Relaxed structures: Pm-3m HoMg(100) on Fm-3m PaN(100)

4 cells of HoMg(100) on 5 of PaN(100), with [001] along [01-3]; the film is strained by +3.7% and +3.7% in the plane and −4.1% along its normal. The learned potential PET-MAD placed the film on the substrate, for up to three pairs of terminations. DFT then relaxed up to 6 Å on each side of the interface, with the rest of the substrate held and the rest of the film rigid, and the same atoms of each slab alone.

The interface (16 Ho, 16 Mg, 25 N and 25 Pa atoms), relaxed in r2SCAN+rVV10:
82
Lattice="3.4898 6.9796 0 -6.9796 3.4898 0 0 0 38.4" pbc="T T F"
N -1.776 1.745 6.537
N -5.266 5.235 6.537
N -1.776 5.235 6.537
N 1.714 5.235 6.537
N -1.776 8.725 6.537
Pa -3.498 3.482 6.614
Pa -0.008 3.482 6.614
Pa -3.498 6.972 6.614
Pa -0.008 6.972 6.614
Pa 3.482 6.972 6.614
N -3.5 3.489 8.905
N -0.011 3.489 8.905
N -3.5 6.979 8.905
N -0.011 6.979 8.905
N 3.479 6.979 8.905
Pa -1.746 1.738 8.997
Pa -5.236 5.227 8.997
Pa -1.747 5.227 8.997
Pa 1.743 5.227 8.997
Pa -1.747 8.717 8.997
Pa 0 0 11.447
N -1.745 1.745 11.447
Pa -3.49 3.49 11.447
Pa 0 3.49 11.447
N -5.235 5.235 11.447
N -1.745 5.235 11.447
N 1.745 5.235 11.447
Pa -3.49 6.98 11.447
Pa 0 6.98 11.447
N -1.745 8.725 11.447
Pa -5.236 5.236 13.848
N -0.001 0.008 13.922
Pa -1.75 1.742 13.909
N -3.496 3.491 13.922
N 0.006 3.492 13.921
Pa -1.743 5.242 13.909
Pa 1.739 5.24 13.909
N -3.49 6.975 13.921
N 0 6.981 13.924
Pa -1.742 8.723 13.909
N -5.237 5.238 16.148
Pa -6.949 3.481 16.327
Pa -3.481 3.527 16.327
Pa -0.016 3.458 16.325
Pa -3.53 6.994 16.326
N -1.704 1.742 16.406
N -1.793 5.245 16.4
N 1.735 5.197 16.401
Pa -0.005 6.985 16.376
N -1.744 8.772 16.404
Ho -1.513 1.497 18.724
Ho 1.481 5.008 18.715
Ho -1.98 5.49 18.714
Ho -1.503 8.967 18.722
Mg -5.246 5.238 20.248
Mg -0.018 7.007 20.875
Mg -1.834 3.497 20.987
Mg -3.529 8.78 20.985
Ho -0.861 0.892 22.588
Ho -4.401 2.69 22.593
Ho 0.806 4.328 22.563
Ho -2.712 6.156 22.568
Mg -1.792 3.517 24.416
Mg -5.282 5.262 24.416
Mg -0.047 7.007 24.416
Mg -3.537 8.752 24.416
Ho -0.919 0.9 26.221
Ho -4.409 2.645 26.221
Ho 0.825 4.39 26.221
Ho -2.664 6.135 26.221
Mg -1.791 3.517 28.027
Mg -5.281 5.262 28.027
Mg -0.046 7.007 28.027
Mg -3.536 8.751 28.027
Ho -0.92 0.897 29.878
Ho -4.41 2.642 29.878
Ho 0.825 4.387 29.878
Ho -2.665 6.132 29.878
Mg -1.79 3.513 31.743
Mg -5.28 5.258 31.743
Mg -0.045 7.003 31.743
Mg -3.535 8.747 31.743

The strained slab of Pm-3m HoMg(100) alone (16 Ho and 16 Mg atoms), relaxed in r2SCAN+rVV10:
32
Lattice="3.4898 6.9796 0 -6.9796 3.4898 0 0 0 25.92" pbc="T T F"
Ho -0.968 0.928 6.58
Ho -4.458 2.674 6.58
Ho 0.777 4.418 6.58
Ho -2.713 6.163 6.58
Mg -1.839 3.549 8.335
Mg -5.329 5.294 8.335
Mg -0.094 7.039 8.335
Mg -3.584 8.784 8.335
Ho -0.971 0.93 10.168
Ho -4.461 2.675 10.168
Ho 0.774 4.42 10.168
Ho -2.716 6.165 10.168
Mg -1.841 3.547 12.012
Mg -5.331 5.292 12.012
Mg -0.096 7.037 12.012
Mg -3.586 8.782 12.012
Ho -0.969 0.93 13.818
Ho -4.459 2.675 13.818
Ho 0.776 4.42 13.818
Ho -2.714 6.164 13.818
Mg -1.84 3.547 15.624
Mg -5.33 5.291 15.624
Mg -0.095 7.036 15.624
Mg -3.585 8.781 15.624
Ho -0.969 0.927 17.475
Ho -4.459 2.672 17.475
Ho 0.776 4.417 17.475
Ho -2.714 6.162 17.475
Mg -1.839 3.543 19.34
Mg -5.329 5.287 19.34
Mg -0.094 7.032 19.34
Mg -3.584 8.777 19.34

The interface (16 Ho, 16 Mg, 25 N and 25 Pa atoms), relaxed in r2SCAN+rVV10:
82
Lattice="3.4898 6.9796 0 -6.9796 3.4898 0 0 0 38.4" pbc="T T F"
N -1.776 1.745 6.793
N -5.266 5.235 6.793
N -1.776 5.235 6.793
N 1.714 5.235 6.793
N -1.776 8.725 6.793
Pa -3.498 3.482 6.869
Pa -0.008 3.482 6.869
Pa -3.498 6.972 6.869
Pa -0.008 6.972 6.869
Pa 3.482 6.972 6.869
N -3.5 3.489 9.16
N -0.011 3.489 9.16
N -3.5 6.979 9.16
N -0.011 6.979 9.16
N 3.479 6.979 9.16
Pa -1.746 1.738 9.252
Pa -5.236 5.227 9.252
Pa -1.747 5.227 9.252
Pa 1.743 5.227 9.252
Pa -1.747 8.717 9.252
Pa 0 0 11.703
N -1.745 1.745 11.703
Pa -3.49 3.49 11.703
Pa 0 3.49 11.703
N -5.235 5.235 11.703
N -1.745 5.235 11.703
N 1.745 5.235 11.703
Pa -3.49 6.98 11.703
Pa 0 6.98 11.703
N -1.745 8.725 11.703
Pa -1.742 1.754 14.139
N -6.978 3.49 14.135
Pa -5.226 5.233 14.139
Pa 1.737 5.238 14.139
Pa -1.746 8.717 14.139
N -3.489 3.496 14.172
N -0.005 3.49 14.172
Pa -1.744 5.235 14.173
N -3.483 6.981 14.172
N 0.002 6.974 14.172
Pa 0 0 16.54
N -1.675 1.761 16.585
Pa -3.439 3.438 16.612
Pa 0.054 3.542 16.612
N -5.219 5.166 16.584
N 1.73 5.304 16.585
Pa -3.542 6.93 16.613
Pa -0.05 7.034 16.613
N -1.812 8.71 16.584
N -1.744 5.236 16.766
Mg -1.397 1.841 18.741
Mg -5.139 4.886 18.74
Mg 1.652 5.582 18.74
Mg -2.092 8.632 18.739
Ho -1.744 5.236 19.299
Ho 1.734 3.488 20.874
Ho 3.487 6.979 20.91
Ho -0.001 8.716 20.874
Mg -0.95 2.777 22.484
Mg -4.202 4.431 22.478
Mg 0.706 6.031 22.484
Mg -2.551 7.685 22.478
Ho 1.74 3.486 24.319
Ho -1.75 5.231 24.319
Ho 3.485 6.976 24.319
Ho -0.005 8.721 24.319
Mg -0.877 2.614 26.124
Mg -4.367 4.359 26.124
Mg 0.868 6.104 26.124
Mg -2.622 7.848 26.124
Ho 1.738 3.487 27.969
Ho -1.751 5.232 27.969
Ho 3.483 6.977 27.969
Ho -0.006 8.722 27.969
Mg -0.875 2.616 29.8
Mg -4.365 4.361 29.8
Mg 0.87 6.106 29.8
Mg -2.62 7.851 29.8
Ho 1.741 3.485 31.555
Ho -1.749 5.23 31.555
Ho 3.486 6.975 31.555
Ho -0.004 8.719 31.555

The strained slab of Pm-3m HoMg(100) alone (16 Ho and 16 Mg atoms), relaxed in r2SCAN+rVV10:
32
Lattice="3.4898 6.9796 0 -6.9796 3.4898 0 0 0 25.92" pbc="T T F"
Mg -0.881 2.614 6.57
Mg -4.37 4.355 6.57
Mg 0.861 6.096 6.57
Mg -2.627 7.844 6.57
Ho 1.736 3.483 8.468
Ho -1.755 5.228 8.469
Ho 3.48 6.972 8.467
Ho -0.009 8.717 8.468
Mg -0.882 2.61 10.31
Mg -4.373 4.355 10.309
Mg 0.863 6.1 10.31
Mg -2.627 7.846 10.31
Ho 1.735 3.484 12.107
Ho -1.755 5.228 12.107
Ho 3.48 6.973 12.107
Ho -0.01 8.718 12.107
Mg -0.883 2.611 13.912
Mg -4.372 4.356 13.912
Mg 0.862 6.101 13.912
Mg -2.627 7.846 13.912
Ho 1.733 3.485 15.757
Ho -1.757 5.229 15.757
Ho 3.478 6.974 15.757
Ho -0.012 8.719 15.757
Mg -0.88 2.613 17.588
Mg -4.37 4.358 17.588
Mg 0.865 6.103 17.588
Mg -2.625 7.848 17.588
Ho 1.735 3.482 19.343
Ho -1.755 5.227 19.343
Ho 3.48 6.972 19.343
Ho -0.01 8.717 19.343
